Relaxed structures from a DFT study of a neutral O atom on N's site in clean InN(10-10)

They can include metastable forms and reference structures, such as a clean host or a free molecule. Learned potentials proposed many of the starting structures, and made any amorphous part.

A slab (H16In80N79O), relaxed in r2SCAN+rVV10 with the first 48 atoms held:
176
Lattice="14.1508 0 0 0 11.4112 0 0 0 27.5" pbc="T T F"
H 0 5.147 6
H 3.538 5.147 6
H 7.075 5.147 6
H 10.613 5.147 6
H 0 10.852 6
H 3.538 10.852 6
H 7.075 10.852 6
H 10.613 10.852 6
H 0 2.487 6.701
H 3.538 2.487 6.701
H 7.075 2.487 6.701
H 10.613 2.487 6.701
H 0 8.193 6.701
H 3.538 8.193 6.701
H 7.075 8.193 6.701
H 10.613 8.193 6.701
In 0 0 7.658
In 3.538 0 7.658
In 7.075 0 7.658
In 10.613 0 7.658
N 0 2.165 7.658
N 3.538 2.165 7.658
N 7.075 2.165 7.658
N 10.613 2.165 7.658
In 0 5.706 7.658
In 3.538 5.706 7.658
In 7.075 5.706 7.658
In 10.613 5.706 7.658
N 0 7.87 7.658
N 3.538 7.87 7.658
N 7.075 7.87 7.658
N 10.613 7.87 7.658
In 1.769 2.853 8.68
In 5.307 2.853 8.68
In 8.844 2.853 8.68
In 12.382 2.853 8.68
N 1.769 5.018 8.68
N 5.307 5.018 8.68
N 8.844 5.018 8.68
N 12.382 5.018 8.68
In 1.769 8.558 8.68
In 5.307 8.558 8.68
In 8.844 8.558 8.68
In 12.382 8.558 8.68
N 1.769 10.723 8.68
N 5.307 10.723 8.68
N 8.844 10.723 8.68
N 12.382 10.723 8.68
N 1.769 2.137 10.715
N 5.307 2.137 10.715
N 8.843 2.137 10.701
N 12.383 2.137 10.701
In 1.764 5.679 10.72
In 5.311 5.679 10.72
In 8.848 5.673 10.721
In 12.378 5.673 10.721
N 8.844 7.845 10.701
N 12.382 7.845 10.701
N 1.773 7.851 10.704
N 5.303 7.851 10.704
In 1.757 11.372 10.719
In 5.318 11.372 10.719
In 8.848 11.373 10.721
In 12.378 11.373 10.721
In 7.086 2.839 11.736
In 10.613 2.828 11.738
In 14.14 2.839 11.736
In 3.538 2.851 11.68
In 3.538 8.544 11.737
In 7.08 8.532 11.741
In 10.613 8.532 11.742
In 14.147 8.532 11.741
N 0.001 4.998 11.755
N 3.538 4.988 11.766
N 7.074 4.998 11.755
N 10.613 4.99 11.756
N 3.538 10.725 11.757
N 7.077 10.696 11.755
N 10.613 10.695 11.757
N 14.149 10.696 11.755
N 0.012 2.131 13.77
O 3.538 2.138 13.775
N 7.063 2.131 13.77
N 10.613 2.13 13.775
In 3.538 5.7 13.801
In 7.079 5.68 13.798
In 10.613 5.671 13.801
In 14.148 5.68 13.798
N 0.003 7.845 13.782
N 7.073 7.845 13.782
N 10.613 7.837 13.779
N 3.538 7.864 13.781
In 3.538 11.313 13.804
In 7.087 11.374 13.796
In 10.613 11.374 13.801
In 14.139 11.374 13.796
In 1.715 2.847 14.835
In 5.361 2.847 14.835
In 8.849 2.825 14.801
In 12.377 2.824 14.801
N 1.78 4.984 14.811
N 5.296 4.984 14.811
N 8.84 4.985 14.816
N 12.386 4.985 14.816
In 1.762 8.54 14.809
In 5.313 8.54 14.809
In 8.848 8.529 14.806
In 12.378 8.529 14.806
N 1.768 10.72 14.821
N 5.307 10.72 14.82
N 8.844 10.692 14.82
N 12.382 10.692 14.82
N 1.783 2.123 16.84
N 5.293 2.123 16.84
N 8.84 2.124 16.842
N 12.386 2.124 16.842
N 1.769 7.837 16.845
N 5.307 7.837 16.845
N 8.844 7.828 16.847
N 12.382 7.828 16.847
In 1.77 5.669 16.886
In 5.305 5.669 16.885
In 8.845 5.659 16.881
In 12.382 5.659 16.881
In 1.769 11.364 16.897
In 5.307 11.363 16.897
In 8.846 11.365 16.884
In 12.381 11.365 16.884
In -0.001 2.834 17.839
In 3.538 2.847 17.849
In 7.077 2.834 17.839
In 10.613 2.832 17.831
In 3.538 8.54 17.841
In 7.079 8.54 17.839
In 10.613 8.538 17.837
In 14.147 8.54 17.838
N 0.004 4.988 17.884
N 3.538 4.998 17.89
N 7.072 4.988 17.884
N 10.613 4.986 17.886
N -0.001 10.696 17.891
N 3.538 10.695 17.895
N 7.076 10.696 17.891
N 10.613 10.693 17.89
N 0.003 2.103 19.915
N 3.538 2.105 19.92
N 7.072 2.103 19.915
N 10.613 2.101 19.913
N 0.001 7.809 19.919
N 3.538 7.812 19.921
N 7.075 7.809 19.919
N 10.613 7.808 19.919
In 0 5.655 20.014
In 3.538 5.659 20.022
In 7.075 5.655 20.014
In 10.613 5.654 20.012
In -0.001 11.36 20.02
In 3.538 11.362 20.024
In 7.077 11.36 20.019
In 10.613 11.359 20.015
In 1.768 2.98 20.702
In 5.308 2.979 20.703
In 8.845 2.977 20.693
In 12.381 2.977 20.693
In 1.768 8.685 20.7
In 5.308 8.685 20.7
In 8.845 8.683 20.698
In 12.381 8.683 20.698
N 1.768 5.005 20.946
N 5.308 5.005 20.946
N 8.844 5.002 20.94
N 12.382 5.002 20.941
N 1.768 10.711 20.949
N 5.308 10.711 20.949
N 8.845 10.709 20.947
N 12.381 10.709 20.947
